Relaxed structures from a DFT study of a free-standing (01-12) film of 8 cation layers cut from α (corundum, R-3c) Al2O3; indexed on a 4.8 × 4.8 × 13.0 Å cell, with 1 × (O added as a peroxide) on each face per 24 Å² cell

They can include metastable forms, forms that only their symmetry keeps from distorting, and reference structures, such as a clean host or a free molecule. Many lattices were held, and may come from another functional. Learned potentials proposed many of the starting structures, and made any amorphous part.

A film (16 Al and 26 O atoms), relaxed in r2SCAN+rVV10:
42
Lattice="4.7496 0 0 0 5.1177 0 0 0 28.7" pbc="T T F"
O 4.679 0.911 6.992
O 3.907 0.294 8.127
O 3.062 2.894 8.148
Al 4.641 2.099 8.384
Al 2.369 4.527 8.514
O 0.873 3.526 9.038
O 1.426 0.909 9.115
Al 2.366 2.341 9.807
Al 0.005 4.98 9.859
O 4.027 1.639 10.222
O 3.098 4.231 10.234
O 1.642 2.485 11.52
O 0.725 5.035 11.554
Al 4.747 1.721 11.909
Al 2.372 4.27 11.911
O 3.292 0.6 12.624
O 3.824 3.158 12.622
Al 2.375 2.042 13.321
Al 4.745 4.605 13.322
O 0.728 1.276 13.673
O 1.642 3.827 13.674
O 3.102 2.128 15.027
O 4.017 4.694 15.027
Al 0 1.362 15.38
Al 2.37 3.917 15.378
O 1.449 0.246 16.078
O 0.917 2.804 16.076
Al 2.372 1.683 16.791
Al 4.747 4.251 16.789
O 3.1 3.487 17.147
O 4.017 0.919 17.18
O 1.652 1.766 18.478
O 0.723 4.291 18.467
Al 2.379 3.543 18.841
Al 4.74 1.064 18.893
O 3.8 2.496 19.585
O 3.247 4.997 19.662
Al 4.743 3.996 20.186
Al 2.265 1.306 20.316
O 0.687 0.511 20.552
O 1.532 3.111 20.573
O 2.305 2.494 21.708

A film (16 Al and 26 O atoms), relaxed in r2SCAN+rVV10:
42
Lattice="4.7496 0 0 0 5.1177 0 0 0 28.7" pbc="T T F"
O 4.688 0.897 6.994
O 3.915 0.281 8.129
O 3.07 2.88 8.15
Al 4.649 2.085 8.386
Al 2.377 4.513 8.516
O 0.881 3.512 9.041
O 1.434 0.895 9.117
Al 2.374 2.327 9.809
Al 0.013 4.966 9.861
O 4.035 1.625 10.224
O 3.106 4.217 10.235
O 1.651 2.471 11.523
O 0.734 5.022 11.556
Al 0.006 1.707 11.911
Al 2.381 4.257 11.913
O 3.301 0.587 12.626
O 3.833 3.145 12.624
Al 2.383 2.029 13.323
Al 0.004 4.591 13.324
O 0.737 1.262 13.677
O 1.651 3.815 13.676
O 3.111 2.115 15.03
O 4.026 4.68 15.029
Al 0.007 1.345 15.383
Al 2.378 3.909 15.379
O 1.456 0.233 16.089
O 0.924 2.791 16.075
Al 2.381 1.679 16.786
Al 0.007 4.231 16.803
O 3.105 3.475 17.148
O 4.02 0.9 17.181
O 1.637 1.777 18.467
O 0.722 4.262 18.493
Al 2.381 3.553 18.842
Al 4.742 1.019 18.896
O 3.777 2.451 19.577
O 3.274 4.984 19.655
Al 2.275 1.305 20.194
Al 4.746 3.978 20.305
O 0.751 0.51 20.521
O 1.831 2.981 20.795
O 0.63 3.124 21.706

A film (16 Al and 26 O atoms), relaxed in r2SCAN+rVV10:
42
Lattice="4.7496 0 0 0 5.1177 0 0 0 28.7" pbc="T T F"
O 3.007 0.272 6.997
O 4.207 0.415 7.908
O 3.127 2.887 8.182
Al 2.373 4.537 8.399
Al 4.652 2.093 8.509
O 0.901 3.531 9.048
O 1.404 0.946 9.126
Al 2.369 2.377 9.807
Al 0.008 4.962 9.86
O 4.013 1.62 10.236
O 3.099 4.253 10.209
O 1.646 2.496 11.523
O 0.732 5.04 11.554
Al 0.007 1.718 11.917
Al 2.384 4.284 11.9
O 3.3 0.606 12.628
O 3.833 3.164 12.613
Al 2.383 2.053 13.319
Al 0.006 4.605 13.323
O 0.738 1.281 13.674
O 1.654 3.835 13.673
O 3.113 2.134 15.025
O 4.029 4.697 15.026
Al 0.009 1.362 15.381
Al 2.381 3.927 15.376
O 1.459 0.251 16.085
O 0.926 2.809 16.072
Al 2.383 1.697 16.782
Al 0.01 4.248 16.8
O 3.108 3.493 17.145
O 4.023 0.918 17.177
O 1.64 1.795 18.463
O 0.726 4.28 18.49
Al 2.385 3.57 18.839
Al 4.746 1.037 18.892
O 3.781 2.468 19.574
O 3.278 5.001 19.651
Al 2.28 1.322 20.19
Al 0.001 3.995 20.302
O 0.755 0.527 20.517
O 1.834 2.999 20.791
O 0.634 3.141 21.703
